Relaxed structures: P6/mmm NdGa2(0001) on Pm-3n W(111)

3 cells of NdGa2(0001) on 1 of W(111), with [01-10] along [10-1]; the film is strained by −2.8% and −2.8% in the plane and +3.7% along its normal. The learned potential PET-MAD placed the film on the substrate, for up to three pairs of terminations. DFT then relaxed up to 6 Å on each side of the interface, with the rest of the substrate held and the rest of the film rigid, and the same atoms of each slab alone.

The interface (18 Ga, 9 Nd and 32 W atoms), relaxed in r2SCAN+rVV10:
59
Lattice="7.1235 0 0 -3.5617 6.1691 0 0 0 38.4" pbc="T T F"
W 0.003 4.116 7.491
W 1.695 0.169 8.072
W 6.131 1.372 8.076
W 2.876 4.621 8.071
W 3.566 2.055 8.653
W 0.84 2.572 9.356
W -1.748 4.155 9.36
W 0.917 5.606 9.354
W 0.004 0.001 10.18
W 2.7 0.521 10.856
W 5.322 2.075 10.859
W 2.663 3.571 10.857
W 0.002 4.113 11.584
W 5.346 0 12.293
W 0.89 1.537 12.293
W 4.45 4.628 12.293
W 3.562 2.055 13.022
W -0.879 2.563 13.766
W 1.783 4.123 13.767
W -0.902 5.65 13.768
W 0.001 -0.001 14.506
W 4.436 0.524 15.198
W 1.801 2.066 15.202
W 4.453 3.573 15.201
W 0 4.112 15.947
W 1.778 0.001 16.656
W 6.232 1.534 16.657
W 2.68 4.628 16.654
W 3.564 2.053 17.459
W 0.987 2.589 18.03
W -1.809 4.018 18.027
W 0.825 5.717 18.023
Ga -3.561 6.168 18.718
Ga 2.285 0.123 19.556
Ga 5.888 1.916 19.57
Ga 2.529 4.133 19.562
Ga 0.002 4.114 20.048
Ga 3.567 2.057 20.175
Nd 1.158 2.052 21.895
Nd -2.357 4.143 21.898
Nd 1.215 6.145 21.895
Ga 0.005 0 24.052
Ga 2.379 0 24.052
Ga -1.182 2.056 24.052
Ga 3.567 2.056 24.052
Ga 0.005 4.112 24.052
Ga 2.379 4.112 24.052
Nd 4.759 0.001 26.326
Nd 1.197 2.057 26.326
Nd -2.365 4.114 26.326
Ga -1.182 2.054 28.691
Ga 3.568 2.054 28.662
Ga 0.006 4.11 28.662
Ga 2.38 4.11 28.691
Ga -3.555 6.167 28.662
Ga -1.182 6.167 28.691
Nd 4.753 0.001 30.739
Nd 1.191 2.057 30.739
Nd -2.371 4.114 30.739

The strained slab of P6/mmm NdGa2(0001) alone (18 Ga and 9 Nd atoms), relaxed in r2SCAN+rVV10:
27
Lattice="7.1235 0 0 -3.5617 6.1691 0 0 0 25.6" pbc="T T F"
Ga 0.006 0.004 7.414
Ga 2.379 0.003 7.413
Ga -1.182 2.059 7.414
Ga 3.567 2.061 7.412
Ga 0.006 4.117 7.414
Ga 2.379 4.115 7.413
Nd 4.754 0.004 9.403
Nd 1.193 2.06 9.403
Nd -2.369 4.117 9.403
Ga 0.005 0.004 11.628
Ga 2.379 0.004 11.628
Ga -1.183 2.06 11.628
Ga 3.566 2.06 11.628
Ga 0.005 4.117 11.628
Ga 2.379 4.117 11.628
Nd 4.759 0.005 13.903
Nd 1.197 2.061 13.903
Nd -2.365 4.118 13.903
Ga 0.006 0.002 16.238
Ga 3.568 2.058 16.238
Ga 0.006 4.115 16.238
Ga 2.38 0.002 16.267
Ga -1.182 2.058 16.267
Ga 2.38 4.114 16.267
Nd 4.753 0.005 18.315
Nd 1.191 2.061 18.315
Nd -2.371 4.118 18.315

The interface (18 Ga, 9 Nd and 32 W atoms), relaxed in r2SCAN+rVV10:
59
Lattice="7.1235 0 0 -3.5617 6.1691 0 0 0 38.4" pbc="T T F"
W 1.674 0.272 7.519
W 6.058 1.296 7.518
W 2.984 4.595 7.514
W 3.565 2.057 8.013
W 0.815 2.573 8.743
W -1.729 4.174 8.745
W 0.931 5.581 8.74
W 0.005 0 9.57
W 2.724 0.523 10.234
W 5.309 2.091 10.234
W 2.656 3.55 10.236
W 0.002 4.113 10.936
W 0.887 1.541 11.655
W -2.668 4.627 11.656
W 1.782 6.165 11.656
W 3.562 2.056 12.404
W -0.877 2.571 13.129
W 1.769 4.121 13.125
W -0.889 5.649 13.133
W 0.002 0.003 13.848
W 4.454 0.533 14.59
W 1.784 2.063 14.579
W 4.447 3.583 14.581
W -0.012 4.112 15.311
W 1.751 0.009 16.033
W 2.656 4.645 16.003
W -0.832 1.533 16.051
W 3.525 2.059 16.782
W -1.803 4.084 17.446
W 0.811 5.661 17.414
W 0.971 2.667 17.509
W 3.527 5.959 18.147
Ga 5.418 1.736 18.629
Ga 2.437 0.557 18.795
Ga 3.453 3.28 19.347
Ga -0.288 4.007 19.631
Ga 1.921 5.205 19.953
Ga 0.446 1.482 20.065
Nd -2.302 5.257 21.684
Nd 4.934 1.307 21.815
Nd 1.433 3.268 22.056
Ga 0.193 1.22 24.041
Ga 2.568 1.22 24.041
Ga -0.994 3.276 24.041
Ga 3.755 3.276 24.041
Ga 0.193 5.332 24.041
Ga 2.568 5.332 24.041
Nd 4.948 1.221 26.316
Nd 1.386 3.277 26.316
Nd -2.176 5.333 26.316
Ga 0.195 1.217 28.652
Ga 2.569 1.217 28.681
Ga -0.993 3.274 28.681
Ga 3.757 3.274 28.652
Ga 0.195 5.33 28.652
Ga 2.569 5.33 28.681
Nd 4.941 1.221 30.729
Nd 1.38 3.277 30.729
Nd -2.182 5.333 30.729
